Relaxed surfaces of TlAgZn2As2S6 (I-42m)

Miller indices refer to the conventional cell with roughly a = 10.0 Å, c = 11.2 Å. A slab's termination, or an adsorbate's site, needn't be the most stable one. Unless it was free, the lattice is the bulk crystal's, which may come from another functional.

A (112) slab (6 Ag, 12 As, 36 S, 6 Tl and 12 Zn atoms), relaxed in r2SCAN with the first 24 atoms held:
72
Lattice="8.9839 0 0 0 14.5207 0 0 0 26.1616" pbc="T T F"
S 6.609 3.313 11.51
Ag 4.127 3.63 11.549
As 3.919 7.26 11.476
Ag 4.127 10.891 11.549
S 6.609 11.207 11.51
S 6.274 7.26 11.624
As 4.26 0 11.724
S 2.99 1.647 12.57
S 2.99 12.874 12.57
Zn 1.199 5.325 12.689
Zn 1.199 9.196 12.689
Tl 7.678 0 12.84
S 3.502 5.613 12.944
S 3.502 8.907 12.944
S 0.288 3.313 13.45
S 0.288 11.207 13.45
As 7.097 3.841 13.636
As 7.097 10.68 13.636
S 0.282 7.26 13.804
Tl 6.443 7.26 14.535
Zn 3.938 1.936 14.685
S 6.351 1.851 14.661
Zn 3.938 12.585 14.685
S 6.351 12.67 14.661
S 8.744 0 6.546
As 6.606 0 6.6
S 0.682 4.611 7.168
S 0.682 9.91 7.168
Ag 7.428 3.696 7.437
Ag 7.428 10.825 7.437
As 7.072 7.26 7.547
S 6.287 1.711 8.175
Tl 2.145 7.26 8.23
S 6.287 12.81 8.175
S 6.047 5.605 8.473
S 6.047 8.916 8.473
Zn 4.185 1.922 8.91
Zn 4.185 12.598 8.91
As 1.062 3.682 9.12
S 3.322 3.98 9.115
S 3.322 10.541 9.115
As 1.062 10.839 9.12
Tl 8.679 0 9.393
S 3.152 0 9.663
S 0.522 5.577 10.43
S 0.522 8.943 10.43
Zn 7.183 5.348 10.562
Zn 7.183 9.173 10.562
Ag 1.152 3.428 15.72
Ag 1.152 11.093 15.72
As 1.291 7.26 15.844
As 0.899 0 15.852
S 3.221 0 15.955
S 3.679 3.929 15.951
S 3.679 10.592 15.951
S 0.075 5.642 16.828
S 0.075 8.879 16.828
Zn 7.174 1.807 17.06
Zn 7.174 12.713 17.06
S 0.516 1.655 17.322
S 0.516 12.866 17.322
Zn 1.979 4.92 17.704
Zn 1.979 9.601 17.704
S 6.126 0 17.888
S 6.551 3.851 17.965
S 6.551 10.669 17.965
As 4.465 3.233 18.059
As 4.465 11.288 18.059
Tl 5.677 7.26 18.188
Tl 3.502 0 18.92
S 3.564 5.007 19.193
S 3.564 9.514 19.193
